Relaxed point defects in K3V5O14 (P31m)

Each is one defect in a periodic cell, named by the atoms that it adds and removes. Nearby atoms may have rearranged, and its site needn't be the most stable one. Unless it was free, the lattice is the bulk crystal's, which may come from another functional.

One interstitial H atom (HK9O42V15, charge -1), loosely relaxed in r2SCAN:
67
Lattice="8.6448 0 -5.061 -4.3224 7.4866 -5.061 4.3224 7.4866 5.061" pbc="T T T"
O 5.081 6.159 -8.01
O 2.872 7.489 -7.998
O 5.054 8.743 -8.007
V 3.322 5.807 -7.651
V 6.271 7.5 -7.669
V 3.306 9.244 -7.638
O 6.481 7.487 -6.051
O 3.232 5.634 -6.031
O 3.232 9.378 -6.017
K 5.926 4.715 -4.988
K 1.109 7.483 -4.993
K 5.93 10.242 -4.998
O 8.113 3.459 -3.253
O -1.061 6.253 -3.312
O -1.07 8.729 -3.309
O 8.055 11.516 -3.274
O 5.937 12.788 -3.301
O 5.925 2.216 -3.248
O 3.774 4.054 -3.177
O 1.598 5.317 -3.194
O 7.563 6.241 -3.156
O 7.567 8.735 -3.156
O 1.598 9.654 -3.193
O 3.814 10.92 -3.193
V -0.041 5.001 -2.694
O 2.885 7.476 -2.723
O 5.06 8.733 -2.703
V -0.051 9.997 -2.693
V 8.639 10.011 -2.658
V 4.322 12.53 -2.715
V 4.312 2.484 -2.639
V 8.659 4.995 -2.633
O 5.089 6.158 -2.578
V 3.288 9.253 -2.455
V 3.295 5.762 -2.407
V 6.297 7.5 -2.373
O 4.292 12.657 -1.072
O 4.318 2.406 -0.993
O -0.135 4.925 -1.049
O 8.738 4.942 -0.987
O -0.136 10.045 -1.047
O 8.753 10.056 -1.013
O 3.134 9.513 -0.864
O 3.063 5.5 -0.823
O 6.604 7.565 -0.774
K 6.139 4.325 -0.087
K 0.703 7.486 -0.058
K 6.119 10.649 -0.086
K 1.647 2.908 -0.028
K 9.649 7.507 -0.03
K 1.69 11.99 -0.023
O 5.073 6.179 1.495
O 7.594 6.209 1.628
O 2.872 7.518 1.633
O 5.07 8.763 1.62
O 3.793 10.983 1.648
O 3.79 4.02 1.696
O 1.55 9.713 1.681
O 1.594 5.287 1.781
O 7.608 8.723 1.806
V 6.177 7.482 2.012
V 3.362 5.875 2.13
V 3.308 9.213 2.132
O 3.61 6.009 3.758
O 5.912 7.335 3.776
O 3.361 9.17 3.752
H 5.01 6.927 3.936

One interstitial H atom (HK9O42V15, atomic moments summing to 1 μB), loosely relaxed in r2SCAN:
67
Lattice="8.6448 0 -5.061 -4.3224 7.4866 -5.061 4.3224 7.4866 5.061" pbc="T T T"
O 5.042 6.221 -8.036
O 2.854 7.501 -8.002
O 5.038 8.751 -8.008
V 3.325 5.787 -7.666
V 6.295 7.494 -7.679
V 3.318 9.22 -7.649
O 3.24 5.631 -6.051
O 6.487 7.48 -6.067
O 3.237 9.364 -6.034
K 5.94 4.685 -4.976
K 1.086 7.486 -5.002
K 5.941 10.264 -5.001
O 8.101 3.446 -3.255
O -1.083 6.248 -3.304
O -1.087 8.736 -3.293
O 8.063 11.532 -3.269
O 5.941 12.802 -3.298
O 5.938 2.218 -3.247
O 3.772 4.055 -3.166
O 1.596 5.334 -3.196
O 7.552 8.746 -3.159
O 1.602 9.656 -3.199
O 3.807 10.92 -3.201
O 7.556 6.234 -3.137
V -0.04 4.997 -2.694
O 2.87 7.484 -2.73
O 5.048 8.737 -2.717
V -0.042 9.997 -2.681
V 8.641 10.012 -2.66
V 4.321 12.526 -2.711
V 4.316 2.476 -2.64
V 8.663 4.981 -2.633
O 5.054 6.201 -2.599
V 3.301 9.237 -2.472
V 3.297 5.75 -2.418
V 6.311 7.495 -2.388
O -0.13 4.919 -1.053
O 4.295 12.643 -1.071
O 4.309 2.392 -0.998
O 8.747 4.931 -0.993
O -0.121 10.041 -1.037
O 8.755 10.052 -1.02
O 3.148 9.495 -0.883
O 3.072 5.495 -0.838
O 6.604 7.557 -0.793
K 6.136 4.324 -0.088
K 0.723 7.483 -0.052
K 6.109 10.632 -0.084
K 1.646 2.893 -0.032
K 9.658 7.507 -0.034
K 1.698 11.997 -0.043
O 5.073 6.167 1.517
O 5.064 8.761 1.638
O 3.793 10.987 1.646
O 3.784 4.013 1.722
O 7.6 6.215 1.65
O 2.866 7.523 1.66
O 1.549 9.726 1.681
O 1.586 5.286 1.777
O 7.616 8.742 1.779
V 6.173 7.477 2.032
V 3.309 9.211 2.139
V 3.369 5.877 2.16
O 3.6 6.01 3.786
O 5.931 7.348 3.804
O 3.354 9.182 3.757
H 5.028 6.957 3.975
